Relaxed structures: R-3m Sb2Te3(0001) on P21/m HfSe3(001)

5 cells of Sb2Te3(0001) on 4 of HfSe3(001), with [10-10] along [010]; the film is strained by +0.4% and +0.4% in the plane and −0.5% along its normal. The learned potential PET-MAD placed the film on the substrate, for up to three pairs of terminations. DFT then relaxed up to 6 Å on each side of the interface, with the rest of the substrate held and the rest of the film rigid, and the same atoms of each slab alone.

The interface (24 Hf, 30 Sb, 72 Se and 45 Te atoms), relaxed in r2SCAN+rVV10:
171
Lattice="-7.4461 0 0 -3.723 -10.7531 0 0 0 71.68" pbc="T T F"
Se -10.245 -8.61 7.72
Se -6.521 -8.61 7.72
Se -6.514 -5.59 7.698
Se -2.791 -5.59 7.698
Se -6.521 -3.234 7.72
Se -2.799 -3.234 7.72
Se -6.514 -0.213 7.698
Se -2.791 -0.213 7.698
Hf -8.38 -9.793 9.32
Hf -4.657 -9.793 9.32
Hf -8.38 -4.417 9.32
Hf -4.657 -4.417 9.32
Se -8.377 -7.104 10.31
Se -4.654 -7.104 10.31
Se -4.654 -1.727 10.31
Se -0.93 -1.727 10.31
Se -10.239 -9.797 11.29
Se -6.516 -9.797 11.29
Se -6.516 -4.42 11.29
Se -2.793 -4.42 11.29
Hf -6.515 -7.108 12.277
Hf -2.792 -7.108 12.277
Hf -6.515 -1.731 12.277
Hf -2.792 -1.731 12.277
Se -8.377 -8.302 13.874
Se -4.654 -8.302 13.874
Se -8.377 -5.937 13.906
Se -4.654 -5.937 13.906
Se -8.377 -2.925 13.874
Se -4.654 -2.925 13.874
Se -4.654 -0.561 13.906
Se -0.931 -0.561 13.906
Se -10.238 -9.74 17.117
Se -6.515 -9.74 17.117
Se -6.515 -7.375 17.149
Se -2.792 -7.375 17.149
Se -6.515 -4.363 17.117
Se -2.792 -4.363 17.117
Se -6.515 -1.999 17.149
Se -2.792 -1.999 17.149
Hf -8.377 -8.569 18.747
Hf -4.654 -8.569 18.747
Hf -8.377 -3.192 18.747
Hf -4.654 -3.192 18.747
Se -8.377 -5.878 19.726
Se -4.654 -5.878 19.726
Se -4.654 -0.501 19.726
Se -0.931 -0.501 19.726
Se -10.238 -8.568 20.713
Se -6.515 -8.568 20.713
Se -6.515 -3.192 20.713
Se -2.792 -3.192 20.713
Hf -6.515 -5.877 21.692
Hf -2.792 -5.877 21.692
Hf -6.515 -0.5 21.692
Hf -2.792 -0.5 21.692
Se -8.377 -10.083 23.322
Se -4.654 -10.083 23.322
Se -8.377 -7.071 23.29
Se -4.654 -7.071 23.29
Se -8.377 -4.706 23.322
Se -4.654 -4.706 23.322
Se -4.654 -1.694 23.29
Se -0.931 -1.694 23.29
Se -10.238 -8.509 26.532
Se -6.515 -8.509 26.532
Se -6.515 -3.132 26.532
Se -2.792 -3.132 26.532
Se -6.515 -6.144 26.564
Se -2.792 -6.144 26.564
Se -6.515 -0.768 26.564
Se -2.792 -0.768 26.564
Hf -8.377 -7.338 28.162
Hf -4.654 -7.338 28.162
Hf -4.654 -1.961 28.162
Hf -0.931 -1.961 28.162
Se -8.372 -10.025 29.143
Se -4.651 -10.025 29.143
Se -8.374 -4.649 29.143
Se -4.651 -4.648 29.143
Se -6.514 -7.339 30.133
Se -2.789 -7.341 30.133
Se -6.513 -1.963 30.133
Se -2.791 -1.965 30.133
Hf -10.234 -10.027 31.107
Hf -6.511 -10.027 31.11
Hf -2.788 -4.656 31.108
Hf -6.512 -4.645 31.109
Se -8.373 -8.851 32.73
Se -4.647 -8.851 32.731
Se -8.362 -5.835 32.721
Se -4.665 -5.837 32.715
Se -8.387 -3.472 32.728
Se -4.637 -3.476 32.735
Se -4.654 -0.459 32.717
Se -0.924 -0.459 32.718
Te -10.234 -9.983 36.049
Te -6.516 -7.813 36.025
Te -2.791 -1.397 36.026
Te -2.798 -5.684 36.051
Te -6.521 -3.524 36.054
Sb -5.267 -9.983 37.709
Sb -8.983 -7.832 37.722
Sb -5.267 -5.683 37.726
Sb -1.544 -3.531 37.727
Sb -5.259 -1.38 37.725
Te -7.757 -9.981 39.692
Te -4.036 -7.836 39.684
Te -7.761 -5.678 39.696
Te -4.039 -3.532 39.698
Te -7.76 -1.373 39.685
Sb -10.241 -9.982 41.642
Sb -6.518 -7.831 41.642
Sb -2.795 -5.681 41.642
Sb -6.518 -3.53 41.642
Sb -2.795 -1.379 41.642
Te -5.277 -9.982 43.335
Te -9 -7.831 43.335
Te -5.277 -5.681 43.335
Te -1.554 -3.53 43.335
Te -5.277 -1.379 43.335
Te -7.759 -9.982 46.349
Te -4.036 -7.831 46.349
Te -7.759 -5.681 46.349
Te -4.036 -3.53 46.349
Te -7.759 -1.379 46.349
Sb -10.241 -9.982 48.042
Sb -6.518 -7.831 48.042
Sb -2.795 -5.681 48.042
Sb -6.518 -3.53 48.042
Sb -2.795 -1.379 48.042
Te -5.277 -9.982 50.007
Te -9 -7.831 50.007
Te -5.277 -5.681 50.007
Te -1.554 -3.53 50.007
Te -5.277 -1.379 50.007
Sb -7.759 -9.982 51.972
Sb -4.036 -7.831 51.972
Sb -7.759 -5.681 51.972
Sb -4.036 -3.53 51.972
Sb -7.759 -1.379 51.972
Te -10.241 -9.982 53.665
Te -6.518 -7.831 53.665
Te -2.795 -5.681 53.665
Te -6.518 -3.53 53.665
Te -2.795 -1.379 53.665
Te -5.277 -9.982 56.679
Te -9 -7.831 56.679
Te -5.277 -5.681 56.679
Te -1.554 -3.53 56.679
Te -5.277 -1.379 56.679
Sb -7.759 -9.982 58.373
Sb -4.036 -7.831 58.373
Sb -7.759 -5.681 58.373
Sb -4.036 -3.53 58.373
Sb -7.759 -1.379 58.373
Te -10.241 -9.981 60.331
Te -6.518 -7.831 60.331
Te -2.795 -5.68 60.331
Te -6.518 -3.529 60.331
Te -2.795 -1.379 60.331
Sb -5.278 -9.978 62.297
Sb -9.001 -7.827 62.297
Sb -5.278 -5.677 62.297
Sb -1.555 -3.526 62.297
Sb -5.278 -1.375 62.297
Te -7.761 -9.984 63.982
Te -4.038 -7.833 63.982
Te -7.761 -5.683 63.982
Te -4.038 -3.532 63.982
Te -7.761 -1.381 63.982

The strained slab of R-3m Sb2Te3(0001) alone (30 Sb and 45 Te atoms), relaxed in r2SCAN+rVV10:
75
Lattice="-7.4461 0 0 -3.723 -10.7531 0 0 0 40.96" pbc="T T F"
Te -10.237 -9.983 6.503
Te -6.516 -7.833 6.508
Te -2.791 -5.681 6.506
Te -6.513 -3.532 6.506
Te -2.792 -1.381 6.506
Sb -5.27 -9.983 8.19
Sb -8.996 -7.831 8.191
Sb -5.27 -5.682 8.191
Sb -1.547 -3.529 8.191
Sb -5.271 -1.379 8.19
Te -7.756 -9.981 10.157
Te -4.035 -7.83 10.159
Te -7.757 -5.68 10.158
Te -4.035 -3.528 10.156
Te -7.758 -1.379 10.159
Sb -10.241 -9.982 12.117
Sb -6.518 -7.831 12.117
Sb -2.795 -5.681 12.117
Sb -6.518 -3.53 12.117
Sb -2.795 -1.379 12.117
Te -5.277 -9.982 13.81
Te -9 -7.831 13.81
Te -5.277 -5.681 13.81
Te -1.554 -3.53 13.81
Te -5.277 -1.379 13.81
Te -7.759 -9.982 16.825
Te -4.036 -7.831 16.825
Te -7.759 -5.681 16.825
Te -4.036 -3.53 16.825
Te -7.759 -1.379 16.825
Sb -10.241 -9.982 18.518
Sb -6.518 -7.831 18.518
Sb -2.795 -5.681 18.518
Sb -6.518 -3.53 18.518
Sb -2.795 -1.379 18.518
Te -5.277 -9.982 20.482
Te -9 -7.831 20.482
Te -5.277 -5.681 20.482
Te -1.554 -3.53 20.482
Te -5.277 -1.379 20.482
Sb -7.759 -9.982 22.447
Sb -4.036 -7.831 22.447
Sb -7.759 -5.681 22.447
Sb -4.036 -3.53 22.447
Sb -7.759 -1.379 22.447
Te -10.241 -9.982 24.14
Te -6.518 -7.831 24.14
Te -2.795 -5.681 24.14
Te -6.518 -3.53 24.14
Te -2.795 -1.379 24.14
Te -5.277 -9.982 27.154
Te -9 -7.831 27.154
Te -5.277 -5.681 27.154
Te -1.554 -3.53 27.154
Te -5.277 -1.379 27.154
Sb -7.759 -9.982 28.848
Sb -4.036 -7.831 28.848
Sb -7.759 -5.681 28.848
Sb -4.036 -3.53 28.848
Sb -7.759 -1.379 28.848
Te -10.241 -9.981 30.806
Te -6.518 -7.831 30.806
Te -2.795 -5.68 30.806
Te -6.518 -3.529 30.806
Te -2.795 -1.379 30.806
Sb -5.278 -9.978 32.772
Sb -9.001 -7.827 32.772
Sb -5.278 -5.677 32.772
Sb -1.555 -3.526 32.772
Sb -5.278 -1.375 32.772
Te -7.761 -9.984 34.457
Te -4.038 -7.833 34.457
Te -7.761 -5.683 34.457
Te -4.038 -3.532 34.457
Te -7.761 -1.381 34.457
